Relaxed point defects in YIn2B3O9 (C2/c)

Each is one defect in a periodic cell, named by the atoms that it adds and removes. Nearby atoms may have rearranged, and its site needn't be the most stable one. Unless it was free, the lattice is the bulk crystal's, which may come from another functional.

One O vacancy (B24In16O71Y8), relaxed in HSE06:
119
Lattice="0 -9.7399 0 -11.0025 0 0.0091 2.2617 0 -12.2353" pbc="T T T"
Y -3.213 -7.351 -12.198
Y 2.243 -4.871 -12.229
O 0.84 -7.954 -12.074
O -4.683 -5.602 -12.102
O 0.843 -3.078 -12.077
O -4.648 -0.684 -12.059
B -7.066 -7.322 -11.173
O -1.531 -6.253 -11.159
B -1.531 -4.885 -11.213
O -7.025 -3.818 -11.182
B -7.032 -2.448 -11.217
O -1.581 -1.411 -11.189
B -1.551 -0.044 -11.236
O -7.04 -8.692 -11.126
O -4.183 -8.014 -10.281
O 1.311 -5.566 -10.293
O -4.184 -3.142 -10.322
O 1.333 -0.677 -10.33
In 0.05 -7.323 -10.152
In 0.046 -2.421 -10.166
O -1.317 -9.041 -10.093
In -5.464 -4.885 -10.135
O -1.297 -4.145 -10.074
O -6.801 -1.726 -10.065
In -5.46 -0.015 -10.14
O -6.795 -6.587 -10.033
O 1.695 -8.367 -9.167
B -3.808 -7.326 -9.161
O -3.805 -5.941 -9.177
B 1.692 -4.883 -9.172
O 1.699 -3.499 -9.186
B -3.804 -2.463 -9.192
O -3.813 -1.081 -9.171
B -9.3 -0.014 -9.184
O -6.305 -9.01 -8.256
O -0.811 -6.583 -8.282
O -6.301 -4.141 -8.266
O -0.801 -1.707 -8.28
In -7.657 -7.305 -8.171
In -2.145 -4.873 -8.197
In -7.661 -2.435 -8.193
In -2.155 -0.003 -8.205
O -3.425 -3.14 -8.065
O -8.929 -0.691 -8.053
O -3.423 -7.993 -8.032
O -8.928 -5.553 -8.031
O -0.571 -8.679 -7.185
O -6.068 -6.238 -7.155
O -0.561 -3.804 -7.175
O -6.076 -1.375 -7.169
B -0.579 -7.312 -7.133
B -6.068 -4.871 -7.12
B -0.566 -2.436 -7.13
B -6.075 -0.007 -7.113
O -2.977 -5.496 -6.275
O -8.47 -3.082 -6.272
O -2.964 -0.629 -6.28
O -8.468 -7.922 -6.244
Y -9.868 -9.725 -6.111
Y -4.363 -7.304 -6.099
Y 1.127 -4.874 -6.107
Y -4.354 -2.42 -6.133
O -0.272 -6.658 -5.966
O -5.756 -4.214 -5.953
O -0.261 -1.78 -5.962
O -5.76 -9.103 -5.941
B -2.655 -9.718 -5.11
O -2.652 -8.352 -5.057
B -8.143 -7.291 -5.066
B -2.669 -4.849 -5.102
B -8.167 -2.432 -5.104
O -8.158 -5.915 -5.006
O -2.667 -3.481 -5.049
O -8.173 -1.066 -5.044
O 0.212 -9.018 -4.193
O -5.34 -6.596 -4.165
O 0.176 -4.135 -4.195
O -5.313 -1.75 -4.193
In -6.566 -4.837 -4.056
In -6.59 -9.738 -4.018
In -1.066 -7.292 -4.027
O -2.452 -5.594 -3.958
O -7.938 -3.171 -3.953
In -1.076 -2.396 -4.029
O -2.433 -0.715 -3.963
O -7.893 -8.019 -3.931
O -4.916 -8.666 -3.073
O 0.54 -6.199 -3.066
B 0.527 -4.825 -3.066
B -4.933 -2.419 -3.067
B -10.378 -9.65 -3.037
B -4.949 -7.285 -3.045
O -4.946 -3.807 -3.049
O -10.424 -1.308 -3.021
O -1.935 -8.03 -2.158
O -1.945 -3.151 -2.161
In -3.285 -4.871 -2.076
In -8.815 -2.429 -2.084
O -7.399 -0.777 -2.138
In -3.276 -0.001 -2.084
In -8.615 -7.041 -2.029
O -9.972 -8.957 -1.94
O -4.597 -6.604 -1.914
O -10.101 -4.149 -1.925
O -4.553 -1.749 -1.939
O -7.258 -3.687 -1.195
O -1.721 -5.931 -1.052
O -1.693 -1.054 -1.06
O -7.148 -8.396 -1.049
B -1.716 -7.299 -1.007
B -7.35 -5.026 -1.025
B -1.71 -2.422 -1.011
B -7.189 -0.018 -0.998
O -4.102 -9.128 -0.173
O -4.117 -4.248 -0.153
O -9.596 -1.793 -0.151
Y -10.966 -9.693 -0.053
O -9.7 -6.688 -0.087
Y -5.537 -2.493 -0.049
